Relaxed structures: Pm-3m ScPt(110) on P63/mmc InGaO3(10-12)

3 cells of ScPt(110) on 1 of InGaO3(10-12), with [001] along [1-210]; the film is strained by +1.2% and −4.2% in the plane and +1.3% along its normal. The learned potential PET-MAD placed the film on the substrate, for up to three pairs of terminations. DFT then relaxed up to 6 Å on each side of the interface, with the rest of the substrate held and the rest of the film rigid, and the same atoms of each slab alone.

The interface (14 Ga, 14 In, 42 O, 15 Pt and 15 Sc atoms), relaxed in r2SCAN+rVV10:
100
Lattice="3.3215 0 0 0 13.3323 0 0 0 43.2" pbc="T T F"
O 1.643 6.358 6.909
O 1.664 2.352 7.195
O 3.318 10.963 7.681
Ga 0.003 2.117 7.855
In 3.307 5.934 7.953
In 1.659 12.188 8.334
O 3.321 0.28 8.508
Ga 0 9.484 8.801
O 3.319 7.758 9.375
O 0.001 3.117 9.495
O 1.665 5.364 9.473
O 1.662 10.02 9.558
Ga 1.662 3.62 10.295
O 1.662 12.451 10.482
In 1.659 7.049 10.745
In 0.001 0.505 10.776
O 1.663 1.823 11.185
Ga 1.661 10.677 11.337
O 1.661 8.874 12.031
O 1.66 4.423 12.073
O 0 6.609 12.067
O 0.001 11.049 12.13
Ga 0 4.827 12.94
O 0 0.339 12.961
In 1.661 1.701 13.373
In 0 8.367 13.373
O 0 3.063 13.784
Ga 0 11.907 13.805
O 0 10.143 14.649
O 0 5.655 14.67
O 1.661 7.832 14.691
O 1.661 12.321 14.67
Ga 1.661 6.069 15.535
O 1.661 1.58 15.556
In 0 2.942 15.968
In 1.661 9.608 15.968
O 1.661 4.305 16.379
Ga 1.661 13.148 16.4
O 1.661 11.385 17.244
O 0 0.23 17.265
O 1.661 6.896 17.265
O 0 9.074 17.286
Ga 0 7.31 18.13
O 0 2.821 18.151
In 1.661 4.184 18.562
In 0 10.85 18.562
Ga 0 1.057 18.995
O 0 5.546 18.974
O 1.661 1.514 19.829
O 0 12.624 19.842
O 0 8.14 19.855
O 1.661 10.322 19.924
Ga 1.661 8.546 20.72
O 1.661 4.088 20.837
In 0 5.57 21.139
In 1.661 12.109 21.129
Ga 1.661 2.336 21.563
O 1.661 6.849 21.594
O 1.661 0.558 22.275
O 1.661 9.362 22.503
O 0 2.55 22.647
O 0 11.657 22.565
Ga 0.001 9.942 23.244
O 0.001 5.445 23.298
In 0 0.256 23.64
In 1.662 6.79 24.001
Ga 0 3.778 24.053
O 1.66 0.014 24.884
O 1.661 3.745 24.878
O 0.001 9.627 25.037
Sc 1.662 9.015 26.173
Sc 1.66 0.056 26.826
Sc 1.661 4.418 26.825
Pt 3.32 6.698 27.028
Pt 3.321 2.264 27.327
Pt 3.32 11.191 27.321
Sc 1.659 6.762 29.143
Sc 1.66 2.28 29.346
Pt 3.32 4.539 29.334
Pt 3.319 8.909 29.261
Sc 1.659 11.11 29.309
Pt 3.321 0.036 29.36
Sc 1.66 0.033 31.597
Pt 3.321 2.255 31.597
Sc 1.66 4.477 31.597
Pt 3.321 6.699 31.597
Sc 1.66 8.921 31.597
Pt 3.321 11.143 31.597
Pt 3.316 0.027 33.94
Sc 1.66 2.249 33.906
Pt 3.316 4.471 33.94
Sc 1.66 6.694 33.906
Pt 3.316 8.915 33.94
Sc 1.66 11.138 33.906
Pt 0.001 2.248 36.003
Pt 0.001 6.692 36.003
Pt 0.001 11.136 36.003
Sc 1.663 0.028 36.332
Sc 1.663 4.472 36.332
Sc 1.663 8.916 36.332

The strained slab of Pm-3m ScPt(110) alone (15 Pt and 15 Sc atoms), relaxed in r2SCAN+rVV10:
30
Lattice="3.3215 0 0 0 13.3323 0 0 0 23.04" pbc="T T F"
Sc 1.662 0.109 6.803
Sc 1.662 4.553 6.803
Sc 1.662 8.997 6.804
Pt 0.001 2.331 7.121
Pt 0.001 6.775 7.121
Pt 0.001 11.219 7.121
Pt 0.001 0.111 9.217
Sc 1.661 2.333 9.227
Pt 0.001 4.555 9.217
Sc 1.661 6.777 9.227
Pt 0.001 8.999 9.217
Sc 1.661 11.221 9.227
Sc 1.662 0.111 11.522
Pt 0.002 2.333 11.522
Sc 1.662 4.555 11.522
Pt 0.002 6.777 11.522
Sc 1.662 8.999 11.522
Pt 0.002 11.222 11.522
Sc 1.663 2.328 13.83
Sc 1.663 6.772 13.83
Sc 1.663 11.216 13.83
Pt 3.318 0.105 13.864
Pt 3.318 4.549 13.864
Pt 3.318 8.993 13.864
Pt 0.003 2.326 15.927
Pt 0.003 6.77 15.927
Pt 0.003 11.214 15.927
Sc 1.666 0.106 16.256
Sc 1.666 4.55 16.256
Sc 1.666 8.994 16.256
